Relaxed structures from a DFT study of the reaction Ge-H* + MoO2Cl2 → Ge-Cl* + MoHO2Cl (ligand's swap with surface hydrogen) on Ge(100)-(2×1), with one H on each dimer atom

They can include metastable forms and reference structures, such as a clean host or a free molecule. Learned potentials proposed many of the starting structures, and made any amorphous part.

A slab (Cl2Ge56H24MoO2), relaxed in r2SCAN+rVV10 with the first 32 atoms held:
85
Lattice="11.3135 0 0 0 11.3135 0 0 0 27.5" pbc="T T F"
H 3.677 0.849 6.007
H 9.331 0.846 6
H 4.808 1.98 6.007
H 10.467 1.982 6
H 0.846 3.674 6
H 6.505 3.677 6.007
H 1.982 4.811 6
H 7.637 4.808 6.007
H 3.674 6.503 6
H 9.334 6.505 6.007
H 4.811 7.639 6
H 10.465 7.637 6.007
H 0.849 9.334 6.007
H 6.503 9.331 6
H 1.98 10.465 6.007
H 7.639 10.467 6
Ge 2.828 0 6.937
Ge 8.485 0 6.937
Ge 0 2.828 6.937
Ge 5.657 2.828 6.937
Ge 2.828 5.657 6.937
Ge 8.485 5.657 6.937
Ge 0 8.485 6.937
Ge 5.657 8.485 6.937
Ge 1.414 1.414 8.352
Ge 7.071 1.414 8.352
Ge 4.243 4.243 8.352
Ge 9.899 4.243 8.352
Ge 1.414 7.071 8.352
Ge 7.071 7.071 8.352
Ge 4.243 9.899 8.352
Ge 9.899 9.899 8.352
Ge 11.29 0.021 9.755
Ge 8.507 2.804 9.756
Ge 2.807 2.85 9.758
Ge 0.023 5.635 9.758
Ge 5.636 5.679 9.756
Ge 2.851 8.463 9.757
Ge 8.464 8.507 9.759
Ge 5.679 11.292 9.76
Ge 4.243 1.415 11.086
Ge 7.072 4.241 11.079
Ge 9.9 7.071 11.086
Ge 1.412 9.899 11.08
Ge 9.895 1.408 11.252
Ge 1.415 4.243 11.254
Ge 4.25 7.078 11.251
Ge 7.07 9.898 11.257
Ge 5.659 2.831 12.447
Ge 8.483 5.654 12.442
Ge 0 8.487 12.446
Ge 2.826 11.31 12.442
Ge 11.308 2.822 12.704
Ge 2.837 5.663 12.702
Ge 5.661 8.486 12.722
Ge 8.484 11.308 12.721
Ge 1.486 1.328 13.993
Ge 6.993 1.502 14.009
Ge 4.331 4.176 13.998
Ge 9.816 4.315 13.992
Ge 7.156 6.985 14.007
Ge 1.345 7.156 13.992
Ge 9.985 9.816 14.015
Ge 4.154 9.979 14.004
Ge 5.092 0.562 15.227
Ge 3.335 2.323 15.241
Ge 10.809 6.164 15.24
Ge 9.046 7.918 15.242
Ge 7.954 3.365 15.27
Ge 6.19 5.132 15.273
Ge 2.298 9.014 15.269
Ge 0.535 10.781 15.27
O 5.881 8.779 16.432
H 5.429 0.231 16.697
H 2.969 2.684 16.691
H 8.342 2.983 16.709
H 5.811 5.517 16.713
H 11.179 5.795 16.686
H 8.711 8.243 16.707
H 2.675 8.628 16.709
H 0.159 11.166 16.712
Cl 7.99 10.872 17.894
Mo 6.334 9.332 17.96
O 6.895 7.996 18.799
Cl 4.514 10.051 19.074

A slab (Cl2Ge56H24MoO2), relaxed in r2SCAN+rVV10 with the first 32 atoms held:
85
Lattice="11.3135 0 0 0 11.3135 0 0 0 27.5" pbc="T T F"
H 3.677 0.849 6.007
H 9.331 0.846 6
H 4.808 1.98 6.007
H 10.467 1.982 6
H 0.846 3.674 6
H 6.505 3.677 6.007
H 1.982 4.811 6
H 7.637 4.808 6.007
H 3.674 6.503 6
H 9.334 6.505 6.007
H 4.811 7.639 6
H 10.465 7.637 6.007
H 0.849 9.334 6.007
H 6.503 9.331 6
H 1.98 10.465 6.007
H 7.639 10.467 6
Ge 2.828 0 6.937
Ge 8.485 0 6.937
Ge 0 2.828 6.937
Ge 5.657 2.828 6.937
Ge 2.828 5.657 6.937
Ge 8.485 5.657 6.937
Ge 0 8.485 6.937
Ge 5.657 8.485 6.937
Ge 1.414 1.414 8.352
Ge 7.071 1.414 8.352
Ge 4.243 4.243 8.352
Ge 9.899 4.243 8.352
Ge 1.414 7.071 8.352
Ge 7.071 7.071 8.352
Ge 4.243 9.899 8.352
Ge 9.899 9.899 8.352
Ge 11.291 0.022 9.757
Ge 8.507 2.806 9.756
Ge 2.806 2.85 9.757
Ge 0.022 5.635 9.757
Ge 5.635 5.68 9.757
Ge 2.852 8.463 9.756
Ge 8.462 8.507 9.758
Ge 5.679 11.291 9.758
Ge 4.242 1.413 11.082
Ge 7.072 4.244 11.081
Ge 9.898 7.07 11.083
Ge 1.416 9.9 11.08
Ge 9.896 1.412 11.251
Ge 1.413 4.242 11.252
Ge 4.248 7.077 11.252
Ge 7.068 9.897 11.256
Ge 5.659 2.828 12.44
Ge 8.483 5.658 12.446
Ge 0.001 8.486 12.439
Ge 2.83 11.311 12.445
Ge 11.309 2.826 12.708
Ge 2.832 5.661 12.702
Ge 5.658 8.488 12.724
Ge 8.482 11.312 12.714
Ge 1.491 1.331 13.994
Ge 6.988 1.499 14.004
Ge 4.325 4.167 13.989
Ge 9.815 4.319 13.997
Ge 7.153 6.989 14.012
Ge 1.338 7.155 13.992
Ge 9.986 9.819 13.999
Ge 4.16 9.983 14.012
Ge 5.107 0.554 15.25
Ge 3.346 2.314 15.246
Ge 10.798 6.176 15.248
Ge 9.039 7.939 15.243
Ge 7.953 3.361 15.265
Ge 6.184 5.122 15.26
Ge 2.294 9.015 15.262
Ge 0.531 10.783 15.261
O 5.795 8.595 16.495
H 5.462 0.22 16.709
H 2.973 2.691 16.691
H 8.331 2.984 16.707
H 5.789 5.479 16.702
H 11.17 5.806 16.695
H 8.704 8.304 16.7
H 2.653 8.626 16.706
H 0.15 11.162 16.703
Mo 6.182 8.932 18.101
O 7.328 10.155 18.109
Cl 7 7.09 19.103
Cl 4.335 9.615 19.189

A slab (Cl2Ge56H24MoO2), relaxed in r2SCAN+rVV10 with the first 32 atoms held:
85
Lattice="11.3135 0 0 0 11.3135 0 0 0 27.5" pbc="T T F"
H 3.677 0.849 6.007
H 9.331 0.846 6
H 4.808 1.98 6.007
H 10.467 1.982 6
H 0.846 3.674 6
H 6.505 3.677 6.007
H 1.982 4.811 6
H 7.637 4.808 6.007
H 3.674 6.503 6
H 9.334 6.505 6.007
H 4.811 7.639 6
H 10.465 7.637 6.007
H 0.849 9.334 6.007
H 6.503 9.331 6
H 1.98 10.465 6.007
H 7.639 10.467 6
Ge 2.828 0 6.937
Ge 8.485 0 6.937
Ge 0 2.828 6.937
Ge 5.657 2.828 6.937
Ge 2.828 5.657 6.937
Ge 8.485 5.657 6.937
Ge 0 8.485 6.937
Ge 5.657 8.485 6.937
Ge 1.414 1.414 8.352
Ge 7.071 1.414 8.352
Ge 4.243 4.243 8.352
Ge 9.899 4.243 8.352
Ge 1.414 7.071 8.352
Ge 7.071 7.071 8.352
Ge 4.243 9.899 8.352
Ge 9.899 9.899 8.352
Ge 11.291 0.024 9.758
Ge 8.507 2.81 9.756
Ge 2.805 2.85 9.759
Ge 0.019 5.634 9.759
Ge 5.636 5.679 9.759
Ge 2.854 8.463 9.755
Ge 8.463 8.506 9.759
Ge 5.679 11.288 9.756
Ge 4.242 1.409 11.08
Ge 7.073 4.244 11.086
Ge 9.894 7.067 11.089
Ge 1.421 9.901 11.077
Ge 9.899 1.421 11.251
Ge 1.409 4.242 11.254
Ge 4.244 7.073 11.254
Ge 7.069 9.897 11.255
Ge 2.829 -0.001 12.448
Ge 5.659 2.82 12.435
Ge 0.012 8.482 12.432
Ge 8.479 5.658 12.461
Ge 8.481 0.009 12.704
Ge 11.308 2.832 12.721
Ge 2.827 5.657 12.705
Ge 5.654 8.487 12.721
Ge 1.496 1.333 14.004
Ge 6.99 1.5 14.004
Ge 4.323 4.154 13.977
Ge 9.81 4.325 14.021
Ge 7.135 6.984 14.025
Ge 1.336 7.153 14
Ge 9.997 9.834 13.969
Ge 4.159 9.984 14.012
Ge 9.041 7.962 15.209
Ge 5.125 0.538 15.263
Ge 3.36 2.303 15.254
Ge 7.945 3.358 15.28
Ge 6.165 5.105 15.264
Ge 10.793 6.189 15.268
Ge 2.296 9.015 15.267
Ge 0.531 10.781 15.261
H 8.705 8.437 16.646
H 5.5 0.175 16.71
H 2.988 2.692 16.695
H 8.312 2.969 16.719
H 5.707 5.444 16.689
H 11.165 5.845 16.718
H 2.668 8.634 16.71
H 0.133 11.151 16.7
Cl 5.988 8.436 17.647
O 8.199 6.016 17.767
Mo 7.676 7.332 18.677
Cl 9.42 8.575 19.386
O 6.994 6.683 20.062

A slab (Cl2Ge56H24MoO2), relaxed in r2SCAN+rVV10 with the first 32 atoms held:
85
Lattice="11.3135 0 0 0 11.3135 0 0 0 27.5" pbc="T T F"
H 3.677 0.848 6.007
H 9.331 0.846 6
H 4.808 1.98 6.007
H 10.467 1.982 6
H 0.846 3.674 6
H 6.505 3.677 6.007
H 1.982 4.811 6
H 7.637 4.808 6.007
H 3.674 6.503 6
H 9.334 6.505 6.007
H 4.811 7.639 6
H 10.465 7.637 6.007
H 0.848 9.334 6.007
H 6.503 9.331 6
H 1.98 10.465 6.007
H 7.639 10.467 6
Ge 2.828 0 6.937
Ge 8.485 0 6.937
Ge 0 2.828 6.937
Ge 5.657 2.828 6.937
Ge 2.828 5.657 6.937
Ge 8.485 5.657 6.937
Ge 0 8.485 6.937
Ge 5.657 8.485 6.937
Ge 1.414 1.414 8.352
Ge 7.071 1.414 8.352
Ge 4.243 4.243 8.352
Ge 9.899 4.243 8.352
Ge 1.414 7.071 8.352
Ge 7.071 7.071 8.352
Ge 4.243 9.899 8.352
Ge 9.899 9.899 8.352
Ge 11.29 0.021 9.757
Ge 2.807 2.85 9.757
Ge 8.507 2.805 9.757
Ge 0.021 5.636 9.758
Ge 5.635 5.68 9.758
Ge 2.851 8.463 9.757
Ge 8.462 8.508 9.759
Ge 5.68 11.29 9.758
Ge 4.244 1.412 11.083
Ge 7.071 4.242 11.082
Ge 9.898 7.073 11.083
Ge 1.414 9.899 11.082
Ge 9.894 1.409 11.253
Ge 1.414 4.243 11.251
Ge 4.248 7.076 11.253
Ge 7.071 9.899 11.258
Ge 5.659 2.827 12.443
Ge 8.483 5.658 12.444
Ge -0.001 8.487 12.444
Ge 2.83 11.311 12.444
Ge 11.31 2.824 12.703
Ge 2.833 5.66 12.703
Ge 5.66 8.488 12.723
Ge 8.483 11.31 12.723
Ge 1.49 1.331 13.99
Ge 6.99 1.5 14.012
Ge 4.326 4.167 13.99
Ge 9.817 4.318 13.99
Ge 7.153 6.985 14.012
Ge 1.34 7.154 13.99
Ge 9.986 9.818 14.013
Ge 4.157 9.981 14.012
Ge 5.097 0.56 15.245
Ge 3.337 2.32 15.246
Ge 10.806 6.165 15.246
Ge 9.045 7.925 15.245
Ge 7.957 3.367 15.261
Ge 6.185 5.118 15.262
Ge 2.29 9.014 15.262
Ge 0.54 10.785 15.262
H 5.44 0.217 16.71
H 2.967 2.69 16.691
H 8.341 3.016 16.706
H 5.803 5.469 16.707
H 11.176 5.795 16.692
H 8.703 8.269 16.711
H 2.642 8.631 16.707
H 0.188 11.167 16.707
Cl 5.696 8.529 17.149
Cl 8.443 11.276 17.143
Mo 7.069 9.905 18.31
O 8.014 8.963 19.323
O 6.121 10.855 19.313
